Relaxed structures from a DFT study of W on Rh's site at the coherent twin boundary on (111) in Rh (Fm-3m)

They can include metastable forms and reference structures, such as a clean host or a free molecule. Learned potentials proposed many of the starting structures, and made any amorphous part.

A guest at one site (Rh191W), relaxed in r2SCAN:
192
Lattice="8.0634 -4.6554 0 0 9.3109 0 0 0 35.1183" pbc="T T T"
Rh 4.032 -2.328 -0.002
Rh 6.73 -2.346 -0.002
W 0 0 -0.002
Rh 2.666 0 -0.002
Rh 5.376 0 -0.002
Rh 1.333 2.309 -0.002
Rh 4.032 2.328 -0.002
Rh 6.73 2.346 -0.002
Rh 0 4.655 -0.002
Rh 2.688 4.655 -0.002
Rh 5.397 4.655 -0.002
Rh 1.333 7.002 -0.002
Rh 5.37 -3.1 2.196
Rh 1.335 -0.771 2.181
Rh 4.032 -0.778 2.194
Rh 6.721 -0.775 2.194
Rh 0 1.541 2.181
Rh 2.693 1.555 2.196
Rh 5.374 1.553 2.194
Rh 1.342 3.881 2.194
Rh 4.032 3.877 2.194
Rh 6.729 3.885 2.181
Rh 0 6.201 2.196
Rh 2.69 6.208 2.194
Rh 6.721 -3.881 4.39
Rh 2.7 -1.559 4.414
Rh 5.38 -1.554 4.391
Rh 1.342 0.775 4.39
Rh 4.028 0.773 4.391
Rh 6.719 0.781 4.391
Rh 0 3.118 4.414
Rh 2.683 3.102 4.391
Rh 5.363 3.096 4.414
Rh 1.345 5.436 4.391
Rh 4.035 5.428 4.391
Rh 0 7.761 4.39
Rh 4.035 -2.329 6.584
Rh 6.72 -2.328 6.582
Rh 0 0 6.575
Rh 2.687 0 6.582
Rh 5.376 0 6.58
Rh 1.343 2.327 6.582
Rh 4.029 2.326 6.584
Rh 6.72 2.329 6.582
Rh 0 4.659 6.584
Rh 2.688 4.655 6.58
Rh 5.376 4.655 6.582
Rh 1.344 6.984 6.582
Rh 5.375 -3.103 8.777
Rh 1.343 -0.776 8.779
Rh 4.031 -0.776 8.782
Rh 6.72 -0.777 8.782
Rh 0 1.551 8.779
Rh 2.689 1.552 8.777
Rh 5.376 1.552 8.782
Rh 1.344 3.879 8.782
Rh 4.032 3.88 8.782
Rh 6.72 3.88 8.779
Rh 0 6.206 8.777
Rh 2.687 6.208 8.782
Rh 4.031 -2.327 10.981
Rh 6.719 -2.328 10.98
Rh 0 0 10.979
Rh 2.688 0 10.98
Rh 5.376 0 10.98
Rh 1.344 2.328 10.98
Rh 4.032 2.328 10.981
Rh 6.72 2.328 10.98
Rh 0 4.655 10.981
Rh 2.688 4.655 10.98
Rh 5.376 4.655 10.98
Rh 1.344 6.983 10.98
Rh 6.72 -3.88 13.166
Rh 2.688 -1.552 13.168
Rh 5.375 -1.552 13.166
Rh 1.344 0.776 13.166
Rh 4.032 0.776 13.166
Rh 6.72 0.776 13.166
Rh 0 3.104 13.168
Rh 2.688 3.104 13.166
Rh 5.376 3.104 13.168
Rh 1.344 5.431 13.166
Rh 4.032 5.431 13.166
Rh 0 7.759 13.166
Rh 5.376 -3.104 15.362
Rh 1.344 -0.776 15.362
Rh 4.032 -0.776 15.362
Rh 6.72 -0.776 15.362
Rh 0 1.552 15.362
Rh 2.688 1.552 15.362
Rh 5.375 1.552 15.362
Rh 1.344 3.88 15.362
Rh 4.032 3.879 15.362
Rh 6.72 3.88 15.362
Rh 0 6.208 15.362
Rh 2.688 6.207 15.362
Rh 4.032 -2.328 17.557
Rh 6.72 -2.328 17.557
Rh 0 0 17.557
Rh 2.688 0 17.557
Rh 5.376 0 17.557
Rh 1.344 2.328 17.557
Rh 4.032 2.328 17.557
Rh 6.72 2.328 17.557
Rh 0 4.655 17.557
Rh 2.688 4.655 17.557
Rh 5.376 4.655 17.557
Rh 1.344 6.983 17.557
Rh 6.72 -3.88 19.752
Rh 2.688 -1.552 19.751
Rh 5.375 -1.552 19.751
Rh 1.344 0.776 19.752
Rh 4.032 0.776 19.751
Rh 6.72 0.776 19.751
Rh 0 3.103 19.751
Rh 2.688 3.104 19.751
Rh 5.376 3.104 19.751
Rh 1.344 5.431 19.751
Rh 4.032 5.431 19.751
Rh 0 7.759 19.752
Rh 5.376 -3.104 21.946
Rh 1.344 -0.776 21.948
Rh 4.032 -0.776 21.947
Rh 6.72 -0.776 21.947
Rh 0 1.552 21.948
Rh 2.688 1.552 21.946
Rh 5.375 1.552 21.947
Rh 1.344 3.88 21.947
Rh 4.032 3.879 21.947
Rh 6.72 3.88 21.948
Rh 0 6.207 21.946
Rh 2.688 6.207 21.947
Rh 4.032 -2.328 24.133
Rh 6.72 -2.328 24.134
Rh 0 0 24.135
Rh 2.688 0 24.134
Rh 5.376 0 24.134
Rh 1.344 2.328 24.134
Rh 4.031 2.327 24.133
Rh 6.719 2.328 24.134
Rh 0 4.656 24.133
Rh 2.688 4.655 24.134
Rh 5.376 4.655 24.134
Rh 1.344 6.983 24.134
Rh 6.72 -3.88 26.335
Rh 2.689 -1.552 26.337
Rh 5.376 -1.552 26.331
Rh 1.343 0.776 26.335
Rh 4.031 0.776 26.331
Rh 6.72 0.777 26.331
Rh 0 3.105 26.337
Rh 2.687 3.103 26.331
Rh 5.375 3.103 26.337
Rh 1.344 5.432 26.331
Rh 4.032 5.431 26.331
Rh 0 7.76 26.335
Rh 4.029 -2.326 28.53
Rh 6.72 -2.329 28.531
Rh 0 0 28.539
Rh 2.687 0 28.531
Rh 5.376 0 28.534
Rh 1.344 2.327 28.531
Rh 4.035 2.329 28.53
Rh 6.72 2.328 28.531
Rh 0 4.652 28.53
Rh 2.688 4.655 28.534
Rh 5.376 4.656 28.531
Rh 1.343 6.984 28.531
Rh 5.363 -3.096 30.7
Rh 1.342 -0.775 30.724
Rh 4.028 -0.773 30.723
Rh 6.719 -0.781 30.723
Rh 0 1.55 30.724
Rh 2.7 1.559 30.7
Rh 5.38 1.554 30.723
Rh 1.345 3.875 30.723
Rh 4.035 3.882 30.723
Rh 6.721 3.881 30.724
Rh 0 6.193 30.7
Rh 2.683 6.209 30.723
Rh 6.729 -3.885 32.933
Rh 2.693 -1.555 32.917
Rh 5.374 -1.553 32.92
Rh 1.335 0.771 32.933
Rh 4.032 0.778 32.92
Rh 6.721 0.775 32.92
Rh 0 3.11 32.917
Rh 2.69 3.103 32.92
Rh 5.37 3.1 32.917
Rh 1.342 5.43 32.92
Rh 4.032 5.433 32.92
Rh 0 7.77 32.933
